Relaxed structures: Mo3Sn on amorphous Al2O3

The learned potential PET-MAD made the oxide and the electrode by melting and quenching. DFT then relaxed the atoms toward forces of 0.1 eV/Å.

A periodic stack of oxide and electrode (Al58Mo50O87Sn16), relaxed in r2SCAN:
211
Lattice="10.5 0 0 0 10.5 0 0 0 27.4506" pbc="T T T"
O 7.535 8.406 0.097
Al 9.89 3.328 0.362
O 1.892 5.941 0.455
O 6.929 5.667 0.649
Al 0.243 6.36 0.647
O 1.176 3.201 0.997
O 4.266 1.723 1.114
O 4.108 4.618 1.111
O 9.067 1.9 1.154
O 6.513 3.184 1.279
O 9.838 4.928 1.289
O 2.411 9.595 1.34
O 6.673 0.212 1.396
Al 4.89 10.425 1.444
Al 9.93 0.354 1.53
Al 7.398 1.751 1.722
Al 7.238 9.006 1.762
Al 4.847 3.182 1.912
Al 2.799 5.554 1.878
O 0.252 7.657 1.919
O 5.457 8.65 1.946
O 0.821 1.039 2.284
O 8.948 9.593 2.345
Al 6.941 5.883 2.411
Al 1.786 8.349 2.418
O 3.061 7.179 2.631
O 7.737 7.455 2.648
Al 1.324 2.886 2.744
Al 2.384 0.364 2.844
Al 9.526 4.69 3.026
O 4.155 0.046 3.122
O 7.804 4.558 3.212
O 2.091 4.652 3.242
Al 4.695 7.649 3.19
Al 9.389 7.859 3.16
O 5.437 6.046 3.311
O 7.423 1.827 3.438
O 2.579 1.996 3.604
O 10.313 3.253 3.65
O 5.266 3.408 3.606
O 9.798 6.174 3.786
O 1.55 9.492 3.787
Al 7.053 3.382 4.337
Al 4.805 4.757 4.72
O 4.727 8.527 4.725
Al 4.821 10.305 4.767
O 9.617 0.538 4.91
Al 7.863 0.935 4.904
O 9.803 8.283 4.883
Al 2.277 5.167 5.07
Al 0.287 9.704 5.077
Al 10.042 2.306 5.181
O 6.415 0.155 5.284
O 3.756 6.165 5.254
Al 2.708 2.188 5.362
O 8.316 2.614 5.535
O 3.376 3.796 5.498
Al 9.949 6.538 5.525
O 6.33 4.482 5.58
O 3.524 0.617 5.816
O 1.074 2.232 5.918
O 0.99 5.888 5.877
Al 4.534 7.489 6.171
O 8.665 5.975 6.499
O 1.108 9.69 6.616
Al 7.03 5.604 6.752
O 5.923 6.878 6.936
Al 2.778 10.104 7.121
O 3.701 8.604 7.225
Mo 0.471 9.496 8.601
Sn 1.97 3.393 8.983
Sn 4.96 0.899 9.214
Sn 6.061 4.05 9.215
Sn 9.99 1.44 9.306
Mo 3.597 8.795 9.357
Sn 10.115 5.435 9.54
Sn 6.219 8.134 9.704
Mo 9.11 8.246 9.852
Mo 2.146 0.256 10.039
Mo 1.496 7.719 10.059
Mo 7.707 0.048 10.206
Sn 4.027 5.926 10.276
Mo 8.416 3.272 10.681
Mo 7.766 6.088 10.974
Mo 3.651 2.928 11.212
Mo 6.237 1.939 11.483
Mo 1.618 5.13 11.459
Mo 0.935 2.362 11.57
Mo 0.131 9.923 11.589
Mo 4.712 9.957 11.764
Mo 10.235 7.276 12.021
Mo 6.169 4.525 12.09
Mo 7.694 8.85 12.088
Mo 8.841 1.181 12.236
Mo 2.833 7.999 12.301
Mo 9.76 4.319 12.457
Mo 2.628 0.645 12.709
Mo 5.546 7.179 12.658
Mo 3.698 5.11 13.074
Mo 4.639 2.545 13.581
Mo 8.329 6.242 13.55
Mo 7.74 3.077 13.78
Mo 1.93 3.362 13.776
Sn 6.499 0.346 13.941
Mo 1.092 6.294 13.933
Mo 1.212 9.189 13.899
Mo 0.149 1.594 14.158
Mo 9.128 9.534 14.182
Mo 4.138 9.231 14.341
Mo 6.694 8.037 14.717
Mo 6.241 5.075 14.807
Mo 4.062 6.566 15.1
Mo 9.633 4.329 15.212
Mo 2.76 0.844 15.342
Mo 8.574 1.264 15.637
Mo 9.997 7.338 15.625
Mo 5.741 2.404 15.855
Mo 3.548 3.717 15.999
Mo 1.641 5.249 16.093
Mo 2.405 8.316 16.138
Mo 0.552 10.167 16.302
Mo 0.745 2.697 16.431
Mo 7.836 6.238 16.581
Mo 5.044 10.142 16.703
Mo 8.102 3.524 16.942
Mo 5.458 7.653 16.919
Sn 8.098 9.182 16.983
Sn 5.664 4.762 17.663
Sn 3.106 1.69 18.016
Sn 10.146 5.1 18.092
Sn 6.793 1.294 18.199
Sn 3.209 6.331 18.17
Sn 9.784 1.256 18.346
Sn 0.47 8.104 18.311
Mo 3.256 9.445 18.255
O 3.716 8.825 20.231
O 2.477 3.858 20.324
O 7.046 5.056 20.768
Al 8.661 4.431 20.892
Al 2.491 5.481 20.924
Al 5.286 9.23 20.916
O 6.811 10.164 20.867
O 6.28 7.722 20.983
O 9.413 8.375 21.01
O 8.109 2.666 21.242
O 1.64 7.065 21.234
Al 1.543 2.806 21.297
O 10.39 3.615 21.285
Al 7.785 8.687 21.368
O 0.543 1.255 21.535
Al 5.876 6.053 21.494
Al 7.082 1.267 21.684
O 4.058 5.978 21.722
Al 10.445 7.289 21.861
Al 3.028 8.226 21.889
O 9.53 5.745 21.97
Al 9.565 2.065 22.104
O 5.571 1.596 22.423
O 1.898 9.42 22.536
O 4.555 9.389 22.502
O 8.544 0.644 22.636
O 2.592 1.963 22.617
O 1.812 4.853 22.732
Al 1.483 0.565 22.838
Al 0.047 4.637 22.987
O 7.615 8.59 23.138
Al 4.206 2.206 23.286
O 6.178 5.979 23.315
Al 3.303 5.481 23.486
O 10.065 2.967 23.588
O 4.488 3.937 23.597
O 2.974 7.42 23.603
O 0.162 7.557 23.689
Al 5.115 10.079 24.047
Al 6.629 7.506 24.098
Al 1.507 8.668 24.144
Al 8.357 10.066 24.066
O 7.449 3.287 24.344
Al 6.074 4.434 24.259
O 0.77 0.01 24.395
O 6.714 0.134 24.522
O 9.824 5.211 24.62
O 4.232 1.039 24.708
O 5.249 8.394 24.782
Al 9.461 6.951 24.988
Al 9.244 3.546 25.057
Al 7.219 1.684 25.178
O 9.095 8.887 25.158
O 8.883 1.091 25.29
O 3.315 5.702 25.254
O 7.566 6.795 25.414
Al 3.787 7.468 25.396
O 2.424 8.662 25.771
Al 0.075 0.794 25.871
O 5.748 4.665 25.996
O 0.204 2.724 26.206
O 3.436 3.158 26.431
O 6.189 2.149 26.471
Al 4.503 1.597 26.575
O 1.81 0.875 26.675
O 8.527 3.76 26.705
Al 4.086 4.999 26.7
O 9.986 7.175 26.745
O 4.766 6.889 26.85
Al 6.561 6.974 26.949
Al 9.128 8.756 26.875
Al 1.873 2.614 26.952
Al 2.666 9.882 27.052
O 4.37 10.31 27.112
Al 6.856 3.989 27.205
O 10.078 10.179 27.326

A periodic stack of oxide and electrode (Al58Mo50O87Sn16), relaxed in r2SCAN:
211
Lattice="10.5 0 0 0 10.5 0 0 0 28.0275" pbc="T T T"
O 6.404 3.547 0.183
O 9.217 4.555 0.237
Al 3.076 5.8 0.264
O 6.647 6.028 0.379
Al 0.543 0.439 0.451
Al 5.971 1.848 0.506
O 4.207 1.374 0.645
O 3.108 4.106 0.616
Al 3.769 10.127 0.842
O 1.949 9.811 0.878
Al 2.882 2.508 0.997
O 1.236 6.051 0.957
Al 7.619 4.702 1.103
Al 1.363 7.881 1.078
Al 5.883 7.547 1.178
O 10.025 8.251 1.336
Al 10.339 5.207 1.461
O 4.304 6.582 1.553
O 5.166 9.372 1.653
O 10.37 1.098 1.937
O 6.426 1.396 2.138
O 8.979 6.077 2.261
O 8.265 9.701 2.536
O 6.842 7.577 2.632
O 2.464 2.238 2.718
O 0.414 4.06 2.66
O 7.562 4.057 2.732
O 2.156 7.768 2.702
Al 8.69 7.922 2.713
Al 6.518 10.157 2.683
Al 0.693 2.344 2.93
Al 3.496 6.538 3.162
Al 9.41 0.36 3.389
Al 6.821 2.633 3.531
O 2.864 4.957 3.701
Al 8.27 5.432 3.833
O 8.023 1.357 4.031
O 5.08 2.912 4.064
Al 1.256 8.313 4.099
Al 3.25 3.139 4.167
O 10.386 9.428 4.206
O 0.03 1.527 4.308
Al 1.018 4.915 4.276
O 6.085 9.53 4.263
O 8.579 7.321 4.414
Al 6.284 7.612 4.393
O 4.426 7.327 4.512
O 6.625 5.803 4.608
O 9.689 4.832 4.752
O 1.095 6.686 4.835
O 1.586 3.386 5.104
O 2.411 9.206 5.064
O 7.286 3.285 5.348
O 3.563 1.736 5.567
Al 8.117 1.69 5.841
Al 0.561 2.119 5.867
Al 5.228 2.459 5.884
Al 3.587 8.102 5.904
Al 2.915 0.17 5.995
Al 6.586 4.786 6.046
Al 6.117 9.867 6.004
Al 10.296 9.805 6.061
Al 8.434 7.373 6.199
O 6.838 8.194 6.21
O 8.825 0.126 6.252
O 6.358 1.104 6.282
O 1.18 0.515 6.471
Al 9.501 4.548 6.507
O 4.374 9.63 6.471
O 9.562 2.756 6.591
O 5.208 4.001 6.717
Al 0.983 6.824 6.688
O 10.078 8.088 6.655
O 8.062 5.636 6.784
O 2.603 7.301 7.05
O 0.318 5.356 7.236
Sn 4 1.907 9.63
Sn 5.027 4.83 9.742
Sn 4.263 9.445 9.797
Sn 0.889 8.675 9.893
Sn 1.788 4.633 10.117
Sn 6.944 0.936 10.184
Sn 0.841 1.891 10.251
Mo 3.245 6.972 10.279
Sn 8.29 3.457 11.341
Sn 8.974 6.305 11.604
Mo 5.494 2.99 11.971
Sn 7.092 8.841 11.982
Mo 6.036 5.981 12.093
Mo 1.377 6.915 12.113
Mo 4.948 0.284 12.255
Mo 2.981 2.546 12.32
Mo 3.602 5.197 12.347
Mo 4.287 7.999 12.259
Sn 2.143 10.207 12.274
Mo 10.016 8.825 12.351
Mo 0.388 4.071 12.513
Sn 9.899 1.161 13.09
Sn 6.988 1.687 13.865
Mo 7.541 4.59 13.951
Sn 10.443 6.209 14.352
Mo 7.822 7.193 14.42
Mo 4.124 1.524 14.514
Mo 2.096 3.956 14.472
Mo 4.913 4.083 14.453
Mo 2.724 6.537 14.487
Mo 5.303 6.781 14.476
Mo 0.694 9.091 14.542
Mo 5.79 9.505 14.49
Mo 8.392 9.694 14.53
Mo 3.245 9.149 14.722
Mo 1.655 1.245 14.91
Mo 10.101 3.369 15.08
Mo 7.626 3.263 16.11
Mo 9.771 0.979 16.209
Mo 6.897 0.523 16.445
Mo 8.869 5.832 16.508
Mo 3.661 5.235 16.626
Mo 9.427 8.648 16.648
Mo 4.042 0.103 16.708
Mo 6.327 5.604 16.709
Mo 1.436 7.55 16.758
Mo 6.803 8.259 16.848
Mo 2.246 2.57 16.946
Mo 1.105 5.063 16.865
Mo 4.203 7.763 16.926
Mo 5.246 2.673 17.208
Mo 1.348 10.202 17.224
Mo 9.934 3.501 17.823
Mo 7.949 1.975 18.426
Mo 5.882 10.292 18.516
Mo 8.819 9.919 18.645
Mo 0.531 1.581 18.769
Mo 7.54 4.611 18.796
Mo 10.087 6.196 18.829
Sn 4.756 4.677 19.042
Mo 7.785 7.205 19.045
Mo 3.067 8.577 19.001
Mo 2.451 6.188 19.14
Mo 0.461 8.642 19.203
Sn 3.367 1.228 19.251
Mo 5.937 2.221 19.765
Al 10.144 0.364 20.887
O 0.472 1.931 20.943
O 3.825 8.351 20.94
O 6.919 7.35 20.985
O 2.406 5.237 21.117
O 0.719 9.361 21.318
Al 6.457 4.673 21.408
Al 0.868 6.085 21.627
Al 5.241 7.504 21.634
O 6.132 2.919 21.662
Al 2.344 8.825 21.819
O 4.981 5.69 21.906
O 9.828 7.084 21.991
O 9.275 0.027 22.339
Al 8.092 6.863 22.255
Al 0.665 2.933 22.412
Al 3.518 4.577 22.432
O 1.902 7.304 22.584
Al 9.785 8.835 22.603
O 2.426 3.022 22.774
O 0.406 4.75 22.849
O 7.488 5.294 22.842
O 6.928 0.581 22.913
O 5.49 8.671 22.928
Al 5.925 2.026 23.238
O 8.169 8.272 23.328
O 2.711 9.826 23.252
Al 8.563 1.29 23.55
O 10.021 2.282 23.53
O 4.7 3.477 23.635
Al 7.064 9.563 23.828
O 4.548 0.952 23.915
Al 4.434 9.592 24
Al 3.329 2.219 24.099
O 7.379 2.689 24.1
O 3.275 5.422 24.055
O 0.17 9.106 24.091
Al 2.485 6.932 24.17
Al 7.496 4.39 24.398
Al 1.473 10.223 24.485
Al 0.185 5.012 24.582
O 3.539 8.123 24.948
O 8.342 0.114 24.972
O 1.865 1.345 24.955
O 0.936 6.601 25.012
Al 4.337 4.535 25.182
O 9.006 4.855 25.223
O 5.896 9.478 25.194
O 6.158 4.741 25.542
Al 0.169 8.124 25.565
O 3.387 3.107 25.73
O 0.721 3.965 25.98
O 1.484 9.329 26.082
Al 1.792 2.583 26.252
Al 3.015 8.591 26.544
Al 8.427 0.807 26.569
O 9.101 2.315 26.749
Al 9.55 3.906 26.656
O 9.462 7.724 26.653
O 4.197 5.532 26.816
Al 6.034 9.664 26.901
O 4.278 9.572 27.25
O 6.735 0.756 27.327
Al 5.801 4.984 27.268
O 9.555 10.327 27.627
O 2.561 7.493 27.761
O 1.561 1.848 27.88
O 7.05 8.603 27.952
Al 8.915 8.671 27.953

A periodic stack of oxide and electrode (Al58Mo50O87Sn16), relaxed in r2SCAN:
211
Lattice="10.5 0 0 0 10.5 0 0 0 27.8189" pbc="T T T"
O 4.374 5.285 0.045
O 5.106 2.342 0.089
O 0.063 7.343 0.134
O 7.213 4.1 0.303
O 6.241 10.28 0.268
Al 6.181 8.555 0.361
O 0.783 1.602 0.574
Al 5.526 4.035 0.566
Al 1.056 3.362 0.739
O 7.877 8.079 0.803
Al 2.859 5.284 0.991
Al 6.119 1.225 1.142
O 0.779 9.559 1.166
O 4.771 8.124 1.26
Al 8.344 3.487 1.432
O 2.617 3.609 1.646
O 10.098 3.919 1.572
O 7.802 1.759 1.716
O 1.972 6.528 1.884
Al 0.641 7.836 1.88
Al 1.157 0.558 2.031
O 5.228 4.013 2.36
O 9.618 6.906 2.49
O 5.109 1.401 2.594
Al 8.032 7.712 2.637
O 2.692 0.982 2.729
Al 3.72 2.743 2.771
O 6.504 6.739 2.753
O 8.146 4.519 2.873
Al 4.929 7.614 2.895
Al 8.499 0.686 2.961
Al 9.833 5.181 2.961
O 10.276 0.79 3.099
O 7.941 9.492 3.123
Al 6.46 5.01 3.212
Al 4.134 0.225 3.494
O 3.954 6.319 3.611
Al 2.129 6.508 3.719
O 1.207 8.117 3.68
O 4.737 9.113 3.867
O 0.764 5.303 3.974
O 3.119 3.228 4.407
O 8.318 1.231 4.621
O 8.051 7.491 4.701
Al 10.291 0.792 4.932
O 6.602 4.93 4.927
Al 8.006 9.218 4.949
O 4.174 0.904 5.091
Al 0.669 8.746 5.319
O 9.63 9.67 5.345
O 1.407 10.416 5.344
O 0.181 2.405 5.468
Al 4.114 6.083 5.514
O 2.388 6.335 5.502
O 9.341 5.062 5.622
Al 7.851 6.024 5.628
Al 1.772 3.139 5.704
Al 5.09 9.024 5.748
Al 4.251 2.625 5.758
Al 0.628 5.831 5.829
O 5.311 7.3 5.798
O 6.69 10.023 5.849
Al 7.306 1.334 6.082
O 5.99 2.522 6.152
Al 2.847 0.348 6.294
O 4.429 4.49 6.297
O 0.292 7.454 6.443
Al 9.738 3.54 6.646
Al 6.16 4.28 6.584
O 2.806 2.116 6.725
O 0.99 4.345 6.718
O 3.696 9.411 6.671
O 8.439 2.32 7.073
O 7.223 5.547 7.222
Mo 8.406 6.167 8.799
Sn 8.828 9.607 8.834
Mo 0.107 7.461 8.941
Sn 5.758 7.919 9.017
Sn 1.239 10.399 8.954
Mo 8.748 2.667 9.247
Mo 10.268 4.632 9.189
Sn 2.51 5.604 9.488
Sn 4.163 10.239 9.513
Sn 5.779 3.014 9.753
Mo 6.866 0.226 10.321
Mo 1.262 2.674 10.274
Mo 7.736 4.82 10.775
Mo 5.12 5.849 10.853
Mo 9.95 1.141 11.047
Mo 7.892 7.85 10.989
Mo 2.46 8.018 11.117
Mo 10.2 6.538 11.328
Mo 0.078 9.091 11.279
Mo 2.362 0.34 11.642
Mo 3.493 3.316 11.59
Mo 4.96 1.159 11.84
Mo 9.868 3.878 11.825
Mo 5.504 8.725 11.756
Mo 7.662 2.45 11.952
Mo 1.913 5.283 12.216
Mo 8.121 10.303 12.499
Mo 5.545 3.876 12.809
Mo 7.271 6.353 12.848
Mo 1.289 2.62 12.968
Mo 4.286 6.645 12.999
Mo 1.638 7.691 13.43
Mo 9.353 8.083 13.515
Mo 3.619 9.498 13.512
Mo 0.651 10.436 13.803
Mo 3.53 1.68 14.079
Mo 9.391 1.912 14.117
Mo 6.384 8.413 14.114
Sn 6.432 1.351 14.172
Sn 0.025 5.186 14.259
Mo 3.134 4.475 14.433
Mo 7.784 3.967 14.465
Mo 5.721 5.754 15.055
Mo 8.304 9.882 15.247
Mo 3.895 7.665 15.44
Mo 1.419 2.534 15.542
Mo 8.43 6.68 15.576
Mo 2.29 10 15.653
Mo 5.073 3.209 15.848
Sn 0.136 8.401 16.148
Mo 5.269 10.31 16.082
Mo 10.033 0.8 16.447
Mo 7.54 1.997 16.648
Mo 9.745 3.734 16.554
Mo 6.549 7.857 16.86
Mo 7.143 4.81 17.011
Sn 1.935 4.72 17.241
Mo 4.431 5.851 17.195
Sn 3.156 1.554 17.356
Sn 3.936 8.63 17.991
Sn 8.018 10.036 18.085
Mo 5.434 0.501 18.338
Sn 9.438 6.027 18.41
Mo 8.43 3.169 18.567
Sn 5.369 3.426 18.763
Sn 6.427 6.387 19.329
O 9.031 2.673 20.528
O 3.677 7.561 20.702
O 5.412 10.251 20.723
O 2.022 4.836 20.98
Al 2.459 6.46 21.198
O 0.879 7.37 21.262
Al 4.327 9.023 21.381
O 2.754 9.972 21.507
Al 9.877 1.48 21.56
O 1.119 2.067 21.602
Al 9.553 6.564 21.571
O 10.497 10.233 21.602
Al 6.463 0.745 21.684
O 8.227 5.232 21.684
Al 1.256 9.035 21.726
O 8.162 0.425 21.769
O 6.5 2.574 21.798
Al 8.185 3.415 21.927
O 3.551 2.526 21.957
Al 2.002 3.54 22.033
Al 2.503 1.076 22.136
O 8.657 7.964 22.052
Al 5.038 3.4 22.348
Al 9.015 9.567 22.424
O 5.189 5.182 22.468
Al 6.93 5.503 22.888
O 9.376 2.495 23.02
O 2.773 6.481 23.027
O 4.753 8.475 23.072
O 5.794 0.459 23.317
O 10.2 6.097 23.259
Al 4.517 6.657 23.508
O 1.187 8.711 23.494
O 7.487 4.039 23.706
Al 1.225 6.962 23.695
O 2.018 0.791 23.841
O 2.084 3.632 23.902
O 6.404 6.695 24.045
O 9.475 10.032 24.126
O 4.966 3.105 24.174
Al 5.212 9.609 24.492
Al 5.957 1.689 24.57
Al 8.674 3.033 24.554
Al 0.758 10.109 24.553
Al 1.665 2.174 24.929
Al 3.593 3.982 24.905
Al 9.754 5.776 24.98
O 4.112 5.672 25.144
O 6.972 9.269 25.122
O 7.678 1.618 25.177
O 0.877 6.428 25.36
Al 7.072 7.519 25.399
Al 8.331 10.418 25.427
O 9.597 4.143 25.492
O 4.948 0.67 25.573
O 4.191 8.556 25.593
O 0.431 1.202 25.723
O 8.729 7.089 25.85
O 3.002 2.682 26.052
O 1.25 9.341 26.1
Al 4.389 6.706 26.612
Al 2.897 9.048 26.684
O 6.061 7.306 26.826
Al 4.003 1.377 26.861
O 9.267 9.871 26.883
Al 1.25 6.486 27.029
Al 0.538 0.108 27.25
O 2.794 7.303 27.221
Al 9.124 8.118 27.364
O 2.989 0.116 27.456
O 1.545 4.841 27.615

A periodic stack of oxide and electrode (Al58Mo50O87Sn16), relaxed in r2SCAN:
211
Lattice="10.5 0 0 0 10.5 0 0 0 28.5297" pbc="T T T"
Al 3.596 1.811 0.191
O 4.49 3.361 0.17
O 4.918 0.507 0.476
Al 9.186 5.869 0.474
O 5.544 8.093 0.464
Al 2.045 5.966 0.61
O 8.657 4.138 0.681
Al 4.275 9.368 0.658
Al 9.598 10.152 0.709
Al 6.106 3.777 0.776
Al 6.62 0.581 0.894
O 9.758 1.373 0.913
O 7.016 2.285 0.995
O 7.994 6.896 1.029
O 0.336 5.642 1.053
O 0.971 9.941 1.148
O 2.242 7.628 1.151
Al 1.104 1.326 1.5
Al 8.83 2.648 1.713
Al 6.451 7.032 1.723
O 5.694 5.273 1.766
O 2.914 1.865 1.997
O 2.504 5.056 2.145
O 9.186 9.416 2.218
O 0.259 3.005 2.412
O 3.801 9.464 2.355
O 6.567 10.362 2.539
Al 0.759 4.705 2.57
Al 4.176 5.28 2.815
Al 2.875 8.013 2.792
O 4.223 6.959 3.214
Al 0.185 9.472 3.248
O 0.774 0.64 3.254
O 8.141 2.456 3.295
O 6.861 7.849 3.27
Al 7.883 9.411 3.44
Al 3.516 2.44 3.547
Al 4.994 10.131 3.502
O 4.931 1.375 3.833
O 1.458 8.284 3.83
Al 0.485 2.161 4.016
O 4.331 3.992 3.99
O 10.429 5.045 4.016
Al 6.752 1.782 4.111
O 2.039 2.913 4.522
O 9.382 9.113 4.508
Al 5.831 7.57 4.723
O 7.508 0.312 4.848
O 5.002 9.073 4.836
O 10.176 1.624 5.448
O 6.39 2.932 5.404
O 5.625 5.928 5.419
O 2.159 6.015 5.486
Al 1.403 7.585 5.585
Al 10.008 5.308 5.659
Al 5.093 4.205 5.782
Al 2.154 4.306 5.763
O 7.398 7.626 5.911
Al 8.767 0.664 6.005
Al 9.015 8.303 6.014
O 10.214 7.015 6.064
O 8.383 4.916 6.23
O 0.517 4.047 6.556
O 1.516 8.965 6.622
Al 7.478 3.434 6.692
O 3.573 3.807 6.683
Al 6.96 6.022 6.664
Al 10.383 2.465 7.024
O 9.361 9.799 6.988
O 8.575 2.154 7.155
O 6.18 4.409 7.349
Al 0.581 9.979 7.636
O 0.801 1.26 7.878
Mo 3.279 3.407 8.801
Sn 6.705 6.744 9.146
Sn 4.509 0.975 9.278
Sn 4.247 8.428 9.415
Sn 7.176 10.089 9.502
Sn 2.751 5.84 9.786
Mo 1.483 1.696 9.945
Mo 5.095 3.925 10.168
Sn 0.431 9.363 10.263
Sn 9.005 2.345 10.833
Mo 8.527 5.337 10.886
Mo 1.059 3.858 11.044
Mo 0.323 6.339 11.338
Mo 8.187 7.93 11.257
Mo 3.457 2.523 11.64
Mo 2.968 10.338 11.559
Mo 5.714 6.649 11.658
Mo 5.896 1.429 11.802
Mo 2.65 7.771 11.759
Mo 5.526 9.346 11.868
Mo 8.13 10.351 12.178
Mo 6.865 4.122 12.281
Mo 0.727 1.204 12.536
Mo 3.76 5.136 12.51
Mo 10.301 8.542 12.735
Mo 10.019 3.88 13.107
Mo 8.731 6.152 13.377
Mo 7.935 1.95 13.543
Mo 1.399 6.302 13.744
Mo 3.617 0.783 13.754
Mo 4.076 7.945 13.805
Mo 2.084 3.356 13.911
Mo 7.299 8.228 13.857
Mo 5.216 3.102 14.052
Mo 6.008 5.857 14.159
Mo 1.717 9.276 14.195
Mo 6.113 0.018 14.482
Sn 9.495 10.463 14.792
Mo 7.913 4.075 15
Mo 9.85 7.734 15.17
Mo 3.61 5.195 15.336
Mo 10.021 2.633 15.453
Mo 1.541 1.273 15.589
Mo 0.097 5.211 15.675
Mo 3.611 9.753 15.913
Mo 4.246 2.193 16.083
Mo 5.221 7.528 16.067
Mo 7.037 1.723 16.211
Mo 2.09 7.264 16.23
Mo 7.791 6.287 16.288
Mo 7.792 8.951 16.54
Mo 5.772 4.442 16.708
Mo 2.18 3.65 16.78
Mo 0.765 9.513 17.122
Mo 5.631 10.223 17.373
Sn 8.584 3.842 17.834
Sn 10.027 7.096 17.898
Mo 3.027 0.83 17.966
Sn 8.758 0.475 18.052
Sn 3.688 5.787 18.19
Mo 3.378 8.575 18.26
Sn 0.612 1.96 18.506
Sn 5.465 2.369 18.681
Sn 6.326 7.554 18.691
Mo 1.656 9.684 19.454
O 9.514 6.231 19.996
Sn 4.408 10.483 20.289
Al 9.906 4.861 21.085
O 0.629 8.732 21.149
Al 9.928 7.441 21.208
O 0.28 3.328 21.375
O 3.436 4.194 21.518
O 8.706 1.005 21.941
Al 2.07 3.185 22.009
O 6.222 6.241 22.028
O 8.505 8.236 21.972
O 8.506 4.189 22.084
O 0.318 6.071 22.055
O 2.103 1.463 22.217
Al 4.621 5.259 22.243
Al 9.394 2.536 22.294
Al 8.711 9.942 22.657
Al 1.165 9.075 22.78
Al 7.22 5.072 22.945
O 3.449 6.478 22.873
Al 6.964 7.705 22.993
O 2.825 9.516 22.969
Al 1.735 5.944 23.167
Al 3.327 0.804 23.262
O 5.731 4.199 23.361
O 1.642 4.176 23.5
O 10.306 9.903 23.524
O 5.372 8.2 23.697
O 1.351 7.601 23.83
Al 3.599 8.066 23.751
O 7.391 9.518 23.767
O 3.653 2.476 24.008
O 9.557 2.561 24.078
O 7.731 6.384 24.121
O 4.404 0.121 24.542
Al 5.261 2.966 24.6
Al 5.861 9.658 24.627
Al 2.727 3.876 24.946
O 6.692 2.053 24.986
O 10.179 5.528 25.107
Al 10.353 3.752 25.195
Al 8.366 1.831 25.285
O 2.34 5.755 25.27
Al 10.368 9.821 25.288
Al 0.828 6.902 25.487
O 9.911 8.072 25.505
O 3.327 8.304 25.501
Al 8.704 6.701 25.654
O 8.877 0.18 25.848
O 4.335 3.964 25.795
O 1.31 0.081 25.885
O 1.376 3.065 25.852
Al 3.746 10.002 26.247
O 9.01 3.119 26.368
O 5.54 9.425 26.409
Al 3.176 6.8 26.537
O 7.593 7.904 26.577
Al 1.815 1.552 26.7
O 4.971 6.503 26.754
O 3.547 1.224 26.865
Al 8.465 9.364 27.063
O 8.895 5.746 27.228
O 1.468 7.322 27.158
Al 5.943 7.873 27.206
Al 4.676 4.708 27.346
Al 8.182 4.156 27.474
O 6.471 4.385 27.654
O 10.069 9.146 27.839
O 3.108 5.478 27.875
O 3.105 9.313 27.884
O 1.743 1.849 28.421
Al 1.415 8.753 28.356
O 7.817 10.205 28.472
